Relaxed surfaces of Mn2CuGa (Fm-3m)

Miller indices refer to the conventional cell with roughly a = 6.0 Å. A slab's termination, or an adsorbate's site, needn't be the most stable one. Unless it was free, the lattice is the bulk crystal's, which may come from another functional.

A (110) slab (5 Cu, 5 Ga and 10 Mn atoms), relaxed in r2SCAN:
20
Lattice="4.2629 0 0 0 6.0286 0 0 0 22.8057" pbc="T T F"
Ga 0 0 6.898
Mn 2.131 1.473 7.126
Mn 2.131 4.556 7.126
Cu 0 3.014 7.238
Mn 0 1.47 9.248
Mn 0 4.559 9.247
Cu 2.131 0 9.297
Ga 2.131 3.014 9.264
Ga 0 0 11.403
Mn 2.131 1.514 11.403
Cu 0 3.015 11.403
Mn 2.131 4.515 11.403
Cu 2.131 0 13.509
Ga 2.131 3.014 13.542
Mn 0 1.47 13.558
Mn 0 4.559 13.558
Cu 0 3.014 15.568
Mn 2.131 1.473 15.68
Mn 2.131 4.556 15.68
Ga 0 0 15.908

A (100) slab (4 Cu, 4 Ga and 8 Mn atoms), relaxed in r2SCAN with the first 8 atoms held:
16
Lattice="4.2629 0 0 0 4.2629 0 0 0 24.83" pbc="T T F"
Ga 0 0 10.154
Cu 2.131 2.131 10.154
Mn 2.131 0 11.661
Mn 0 2.131 11.661
Cu 0 0 13.169
Ga 2.131 2.131 13.169
Mn 2.131 0 14.676
Mn 0 2.131 14.676
Ga 2.131 2.131 7.141
Cu 0 0 7.221
Mn 2.131 0 8.652
Mn 0 2.131 8.652
Ga 0 0 16.194
Cu 2.131 2.131 16.254
Mn 2.131 0 17.746
Mn 0 2.131 17.746

A (331) slab (16 Cu, 16 Ga and 32 Mn atoms), relaxed in r2SCAN with the first 22 atoms held:
64
Lattice="8.5257 0 0 2.1314 9.2907 0 0 0 25.3444" pbc="T T F"
Mn 2.131 5.379 10.943
Mn 6.394 5.379 10.943
Cu 4.263 3.912 11.289
Cu 8.526 3.912 11.289
Mn 2.131 2.445 11.635
Mn 6.394 2.445 11.635
Ga 4.263 0.978 11.981
Ga 8.526 0.978 11.981
Mn 4.263 8.802 12.326
Mn 8.526 8.802 12.326
Cu 2.131 7.335 12.672
Cu 6.394 7.335 12.672
Mn 4.263 5.868 13.018
Mn 8.526 5.868 13.018
Ga 2.131 4.401 13.364
Ga 6.394 4.401 13.364
Mn 4.263 2.934 13.71
Mn 8.526 2.934 13.71
Cu 2.131 1.467 14.055
Cu 6.394 1.467 14.055
Mn 0 0 14.401
Mn 4.263 0 14.401
Cu 3.963 2.649 7.434
Mn 1.721 1.272 7.501
Ga 3.989 0.005 7.557
Mn 6.249 1.298 7.644
Ga 10.38 8.984 7.671
Mn 8.174 7.79 8.125
Mn 4.115 7.827 8.229
Cu 6.181 6.276 8.602
Cu 1.885 6.535 8.593
Mn 3.996 4.969 8.822
Ga 6.206 3.621 8.869
Mn 8.427 4.91 8.881
Ga 2.029 3.381 9.051
Mn 8.344 2.014 9.429
Mn 4.33 1.923 9.661
Cu 2.103 0.582 9.931
Cu 6.44 0.364 9.99
Mn 6.337 8.359 10.162
Mn 2.206 8.345 10.297
Ga 4.282 6.821 10.636
Ga 8.532 6.9 10.588
Ga 4.243 7.849 14.709
Ga 8.519 7.77 14.756
Mn 6.319 6.324 15.047
Mn 2.189 6.31 15.183
Cu 4.291 4.797 15.414
Cu 8.48 5.015 15.354
Mn 2.064 3.456 15.683
Mn 6.576 3.365 15.916
Ga 4.365 1.998 16.294
Mn 2.399 0.41 16.523
Mn 6.493 0.468 16.463
Ga 8.714 1.757 16.475
Cu 2.345 8.393 16.742
Cu 6.641 8.135 16.752
Mn 4.411 6.842 17.115
Mn 8.878 6.879 17.219
Mn 8.672 4.081 17.7
Ga 6.672 5.686 17.674
Mn 4.674 4.107 17.843
Ga 2.405 5.373 17.787
Cu 2.432 2.73 17.91

A (211) slab (9 Cu, 9 Ga and 18 Mn atoms, net moment 0.1 μB), relaxed in r2SCAN:
36
Lattice="4.2629 0 0 0 10.4418 0 0 0 24.1247" pbc="T T F"
Mn 2.131 2.411 7.287
Mn 2.131 7.666 7.35
Ga 2.131 10.245 7.265
Cu 2.131 5.014 7.466
Ga 0 6.295 7.885
Cu 0 1.064 8.094
Mn 0 3.711 8.149
Mn 0 8.948 8.173
Mn 2.131 1.028 9.641
Mn 2.131 6.282 9.632
Ga 2.131 3.635 9.692
Cu 2.131 8.884 9.662
Cu 0 5.067 10.594
Ga 0 10.298 10.644
Mn 0 7.692 10.725
Mn 0 2.473 10.791
Mn 2.131 9.619 12.043
Cu 2.131 1.794 12.066
Mn 2.131 4.401 12.071
Ga 2.131 7.013 12.066
Mn 0 0.978 13.283
Ga 0 3.595 13.433
Mn 0 6.201 13.356
Cu 0 8.829 13.494
Ga 2.131 10.287 14.441
Mn 2.131 2.457 14.502
Cu 2.131 5.034 14.471
Mn 2.131 7.632 14.513
Mn 0 4.968 15.936
Cu 0 2.411 16.039
Mn 0 10.205 15.964
Ga 0 7.626 16.252
Cu 2.131 8.909 16.668
Mn 2.131 1.066 16.844
Mn 2.131 6.251 16.788
Ga 2.131 3.678 16.87
